Relaxed structures from a DFT study of GeH4 adsorbed on amorphous Al2O3 with 7.2 F per nm²

They can include metastable forms and reference structures, such as a clean host or a free molecule. Learned potentials proposed many of the starting structures, and made any amorphous part.

A slab (Al36F8GeH10O53), relaxed in r2SCAN+rVV10 with the first 52 atoms held:
108
Lattice="10.3634 0 0 -0.0736 10.699 0 0 0 28" pbc="T T F"
H 0.559 4.656 5
H 9.607 0.713 5.199
H 5.632 10.403 5.731
O 0.467 5.129 5.829
O 9.748 10.666 5.761
H 9.216 6.821 6.071
O 5.081 10.394 6.52
H 5.85 3.325 6.611
H 1.074 0.032 6.696
O 8.667 6.339 6.703
O 9.895 2.857 6.856
O 7.309 9.059 6.923
O 7.394 1.112 7.008
O 5.21 2.731 7.013
O 2.407 3.369 7.13
Al 9.449 4.684 7.081
Al 1.776 5.05 7.104
O 2.843 6.349 7.106
Al 8.641 10.293 7.097
O 1.708 0.529 7.281
Al 1.059 2.227 7.485
Al 5.694 1.061 7.626
O 7.882 4.029 7.639
O 9.609 8.793 7.656
Al 8.473 2.212 7.85
Al 5.698 9.097 7.78
Al 8.071 7.673 7.858
O 3.776 9.044 8.201
Al 3.864 3.176 8.336
O 0.419 4.942 8.326
O 9.387 0.712 8.424
Al 3.141 7.388 8.432
O 4.031 1.361 8.509
O 6.329 7.542 8.528
Al 2.936 10.63 8.5
O 5.972 10.427 8.972
Al 6.879 4.149 9.114
O 0.801 2.328 9.245
O 5.134 4.168 9.174
Al 10.305 8.272 9.16
O 1.593 7.613 9.329
O 9.011 7.104 9.36
O 7.605 2.534 9.503
O 2.728 4.054 9.619
Al 0.226 0.58 9.739
O 4.096 6.629 9.674
Al 0.954 4.024 9.782
O 1.936 10.629 9.955
O 7.274 5.504 10.122
Al 5.875 6.843 10.183
O 9.971 9.604 10.252
Al 4.009 4.947 10.604
Al 8.879 5.944 10.704
Al 5.892 10.092 10.682
O 10.067 4.608 10.888
Al 8.132 1.839 11.043
Al 1.986 7.237 11.042
O 9.812 1.267 11.226
O 6.343 8.377 11.21
O 7.017 0.557 11.471
O 2.48 5.627 11.528
O 5.214 5.714 11.643
O 0.302 7.431 11.655
Al 2.602 10.426 11.686
O 4.46 10.547 11.66
Al 10.073 9.137 11.903
O 2.766 8.525 11.982
O 8.053 3.24 12.108
O 2.303 1.424 12.329
O 5.224 2.487 12.301
O 8.611 5.898 12.529
O 0.9 10.178 12.588
Al 0.453 1.2 12.75
Al 9.561 4.27 12.707
Al 5.749 0.688 12.942
F 0.438 3.006 12.915
O 8.838 8.505 12.944
Al 7.052 8.49 12.958
Al 3.621 2.326 13.05
Al 6.64 3.159 13.196
Al 2.262 5.22 13.267
Al 5.127 5.942 13.38
Al 9.971 6.961 13.357
O 0.551 5.43 13.473
O 3.232 3.881 13.576
Al 2.759 8.137 13.724
O 6.599 9.994 13.688
O 6.481 7.052 13.802
O 3.465 6.519 13.854
O 9.523 1.178 14.038
O 6.178 4.644 13.995
F 4.272 1.03 14.059
O 6.824 1.678 14.079
Al 7.68 5.641 14.244
F 1.058 7.875 14.157
O 8.72 4.086 14.391
Al 7.926 0.402 14.667
F 3.431 9.297 14.66
F 8.994 6.72 14.858
Al 9.417 2.629 15.144
F 8.274 9.881 15.726
F 0.519 2.961 15.831
F 8.299 1.78 16.131
H 7.215 5.642 16.17
H 4.998 6.599 16.514
H 7.063 8.059 16.735
Ge 6.433 6.713 16.998
H 6.58 6.209 18.421

A slab (Al36F8GeH10O53), relaxed in r2SCAN+rVV10 with the first 52 atoms held:
108
Lattice="10.3634 0 0 -0.0736 10.699 0 0 0 28" pbc="T T F"
H 0.559 4.656 5
H 9.607 0.713 5.199
H 5.632 10.403 5.731
O 0.467 5.129 5.829
O 9.748 10.666 5.761
H 9.216 6.821 6.071
O 5.081 10.394 6.52
H 5.85 3.325 6.611
H 1.074 0.032 6.696
O 8.667 6.339 6.703
O 9.895 2.857 6.856
O 7.309 9.059 6.923
O 7.394 1.112 7.008
O 5.21 2.731 7.013
O 2.407 3.369 7.13
Al 9.449 4.684 7.081
Al 1.776 5.05 7.104
O 2.843 6.349 7.106
Al 8.641 10.293 7.097
O 1.708 0.529 7.281
Al 1.059 2.227 7.485
Al 5.694 1.061 7.626
O 7.882 4.029 7.639
O 9.609 8.793 7.656
Al 8.473 2.212 7.85
Al 5.698 9.097 7.78
Al 8.071 7.673 7.858
O 3.776 9.044 8.201
Al 3.864 3.176 8.336
O 0.419 4.942 8.326
O 9.387 0.712 8.424
Al 3.141 7.388 8.432
O 4.031 1.361 8.509
O 6.329 7.542 8.528
Al 2.936 10.63 8.5
O 5.972 10.427 8.972
Al 6.879 4.149 9.114
O 0.801 2.328 9.245
O 5.134 4.168 9.174
Al 10.305 8.272 9.16
O 1.593 7.613 9.329
O 9.011 7.104 9.36
O 7.605 2.534 9.503
O 2.728 4.054 9.619
Al 0.226 0.58 9.739
O 4.096 6.629 9.674
Al 0.954 4.024 9.782
O 1.936 10.629 9.955
O 7.274 5.504 10.122
Al 5.875 6.843 10.183
O 9.971 9.604 10.252
Al 4.009 4.947 10.604
Al 8.879 5.946 10.703
Al 5.892 10.091 10.683
O 10.068 4.609 10.887
Al 8.132 1.838 11.041
Al 1.984 7.235 11.042
O 9.811 1.268 11.225
O 6.342 8.377 11.212
O 7.013 0.561 11.469
O 2.48 5.624 11.53
O 5.213 5.713 11.644
O 0.301 7.429 11.655
Al 2.601 10.425 11.687
O 4.459 10.548 11.66
Al 10.072 9.136 11.903
O 2.764 8.524 11.98
O 8.051 3.242 12.103
O 2.302 1.425 12.329
O 5.219 2.492 12.299
O 8.61 5.898 12.527
O 0.899 10.178 12.587
Al 0.452 1.2 12.749
Al 9.562 4.271 12.703
Al 5.745 0.69 12.941
F 0.439 3.008 12.911
O 8.837 8.504 12.944
Al 7.051 8.49 12.964
Al 3.617 2.329 13.052
Al 6.639 3.159 13.189
Al 2.26 5.22 13.27
Al 5.127 5.951 13.379
Al 9.969 6.963 13.362
O 0.549 5.432 13.474
O 3.227 3.88 13.591
Al 2.756 8.141 13.723
O 6.596 9.998 13.684
O 6.482 7.05 13.803
O 3.463 6.522 13.854
O 9.521 1.184 14.035
O 6.176 4.644 13.991
F 4.272 1.036 14.061
O 6.821 1.681 14.079
Al 7.681 5.643 14.231
F 1.055 7.875 14.158
O 8.717 4.087 14.383
F 3.421 9.312 14.646
Al 7.924 0.401 14.663
F 8.983 6.716 14.861
Al 9.417 2.633 15.14
F 8.285 9.883 15.713
F 0.517 2.972 15.828
F 8.297 1.796 16.134
H 7.322 5.711 16.214
H 4.873 5.748 16.436
H 6.181 3.644 16.918
Ge 6.13 5.15 17.039
H 6.382 5.656 18.445

A slab (Al36F8GeH10O53), relaxed in r2SCAN+rVV10 with the first 52 atoms held:
108
Lattice="10.3634 0 0 -0.0736 10.699 0 0 0 28" pbc="T T F"
H 0.559 4.656 5
H 9.607 0.713 5.199
H 5.632 10.403 5.731
O 0.467 5.129 5.829
O 9.748 10.666 5.761
H 9.216 6.821 6.071
O 5.081 10.394 6.52
H 5.85 3.325 6.611
H 1.074 0.032 6.696
O 8.667 6.339 6.703
O 9.895 2.857 6.856
O 7.309 9.059 6.923
O 7.394 1.112 7.008
O 5.21 2.731 7.013
O 2.407 3.369 7.13
Al 9.449 4.684 7.081
Al 1.776 5.05 7.104
O 2.843 6.349 7.106
Al 8.641 10.293 7.097
O 1.708 0.529 7.281
Al 1.059 2.227 7.485
Al 5.694 1.061 7.626
O 7.882 4.029 7.639
O 9.609 8.793 7.656
Al 8.473 2.212 7.85
Al 5.698 9.097 7.78
Al 8.071 7.673 7.858
O 3.776 9.044 8.201
Al 3.864 3.176 8.336
O 0.419 4.942 8.326
O 9.387 0.712 8.424
Al 3.141 7.388 8.432
O 4.031 1.361 8.509
O 6.329 7.542 8.528
Al 2.936 10.63 8.5
O 5.972 10.427 8.972
Al 6.879 4.149 9.114
O 0.801 2.328 9.245
O 5.134 4.168 9.174
Al 10.305 8.272 9.16
O 1.593 7.613 9.329
O 9.011 7.104 9.36
O 7.605 2.534 9.503
O 2.728 4.054 9.619
Al 0.226 0.58 9.739
O 4.096 6.629 9.674
Al 0.954 4.024 9.782
O 1.936 10.629 9.955
O 7.274 5.504 10.122
Al 5.875 6.843 10.183
O 9.971 9.604 10.252
Al 4.009 4.947 10.604
Al 8.878 5.944 10.704
Al 5.893 10.092 10.682
O 10.068 4.609 10.888
Al 8.132 1.839 11.043
Al 1.986 7.237 11.042
O 9.812 1.268 11.226
O 6.343 8.377 11.21
O 7.017 0.557 11.471
O 2.481 5.627 11.529
O 5.215 5.713 11.643
O 0.303 7.431 11.654
Al 2.602 10.425 11.686
O 4.461 10.547 11.66
Al 10.073 9.137 11.903
O 2.767 8.525 11.981
O 8.052 3.241 12.107
O 2.303 1.424 12.329
O 5.224 2.488 12.301
O 8.612 5.898 12.53
O 0.9 10.178 12.587
Al 0.454 1.2 12.749
Al 9.561 4.27 12.707
Al 5.75 0.689 12.942
F 0.438 3.006 12.915
O 8.839 8.505 12.945
Al 7.053 8.489 12.959
Al 3.621 2.326 13.05
Al 6.64 3.16 13.196
Al 2.263 5.221 13.268
Al 5.13 5.945 13.378
Al 9.972 6.961 13.355
O 0.552 5.431 13.473
O 3.23 3.88 13.578
Al 2.76 8.138 13.723
O 6.601 9.995 13.688
O 6.483 7.051 13.801
O 3.467 6.519 13.857
O 9.525 1.179 14.038
O 6.176 4.643 13.997
F 4.274 1.031 14.059
O 6.826 1.678 14.078
Al 7.677 5.641 14.245
F 1.058 7.874 14.156
O 8.72 4.087 14.389
Al 7.928 0.401 14.666
F 3.425 9.306 14.653
F 8.995 6.721 14.86
Al 9.416 2.63 15.143
F 8.28 9.881 15.724
F 0.514 2.967 15.837
F 8.299 1.782 16.132
H 7.139 5.577 16.134
H 7.046 7.993 16.711
Ge 7.191 6.614 17.304
H 8.527 6.374 17.975
H 6.023 6.187 18.174

A slab (Al36F8GeH10O53), relaxed in r2SCAN+rVV10 with the first 52 atoms held:
108
Lattice="10.3634 0 0 -0.0736 10.699 0 0 0 28" pbc="T T F"
H 0.559 4.656 5
H 9.607 0.713 5.199
H 5.632 10.403 5.731
O 0.467 5.129 5.829
O 9.748 10.666 5.761
H 9.216 6.821 6.071
O 5.081 10.394 6.52
H 5.85 3.325 6.611
H 1.074 0.032 6.696
O 8.667 6.339 6.703
O 9.895 2.857 6.856
O 7.309 9.059 6.923
O 7.394 1.112 7.008
O 5.21 2.731 7.013
O 2.407 3.369 7.13
Al 9.449 4.684 7.081
Al 1.776 5.05 7.104
O 2.843 6.349 7.106
Al 8.641 10.293 7.097
O 1.708 0.529 7.281
Al 1.059 2.227 7.485
Al 5.694 1.061 7.626
O 7.882 4.029 7.639
O 9.609 8.793 7.656
Al 8.473 2.212 7.85
Al 5.698 9.097 7.78
Al 8.071 7.673 7.858
O 3.776 9.044 8.201
Al 3.864 3.176 8.336
O 0.419 4.942 8.326
O 9.387 0.712 8.424
Al 3.141 7.388 8.432
O 4.031 1.361 8.509
O 6.329 7.542 8.528
Al 2.936 10.63 8.5
O 5.972 10.427 8.972
Al 6.879 4.149 9.114
O 0.801 2.328 9.245
O 5.134 4.168 9.174
Al 10.305 8.272 9.16
O 1.593 7.613 9.329
O 9.011 7.104 9.36
O 7.605 2.534 9.503
O 2.728 4.054 9.619
Al 0.226 0.58 9.739
O 4.096 6.629 9.674
Al 0.954 4.024 9.782
O 1.936 10.629 9.955
O 7.274 5.504 10.122
Al 5.875 6.843 10.183
O 9.971 9.604 10.252
Al 4.009 4.947 10.604
Al 8.879 5.944 10.704
Al 5.892 10.092 10.682
O 10.067 4.608 10.888
Al 8.132 1.839 11.043
Al 1.986 7.237 11.042
O 9.812 1.267 11.226
O 6.343 8.377 11.21
O 7.016 0.557 11.471
O 2.48 5.627 11.528
O 5.214 5.713 11.644
O 0.302 7.431 11.655
Al 2.602 10.426 11.686
O 4.46 10.547 11.66
Al 10.073 9.137 11.903
O 2.766 8.525 11.982
O 8.053 3.24 12.108
O 2.303 1.424 12.329
O 5.224 2.488 12.301
O 8.611 5.898 12.529
O 0.9 10.178 12.587
Al 0.453 1.2 12.749
Al 9.561 4.27 12.707
Al 5.748 0.688 12.942
F 0.438 3.006 12.915
O 8.838 8.505 12.944
Al 7.053 8.49 12.958
Al 3.621 2.326 13.05
Al 6.639 3.159 13.196
Al 2.262 5.22 13.267
Al 5.128 5.942 13.38
Al 9.971 6.961 13.357
O 0.551 5.43 13.473
O 3.231 3.881 13.577
Al 2.76 8.137 13.724
O 6.599 9.994 13.688
O 6.482 7.052 13.801
O 3.465 6.518 13.854
O 9.523 1.178 14.038
O 6.178 4.644 13.996
F 4.272 1.03 14.059
O 6.824 1.678 14.078
Al 7.68 5.641 14.244
F 1.058 7.875 14.157
O 8.72 4.087 14.391
Al 7.926 0.402 14.666
F 3.433 9.296 14.66
F 8.994 6.72 14.858
Al 9.417 2.629 15.144
F 8.274 9.88 15.725
F 0.518 2.962 15.831
F 8.299 1.78 16.131
H 7.212 5.643 16.169
H 4.992 6.6 16.507
H 7.057 8.061 16.731
Ge 6.426 6.715 16.994
H 6.569 6.215 18.418
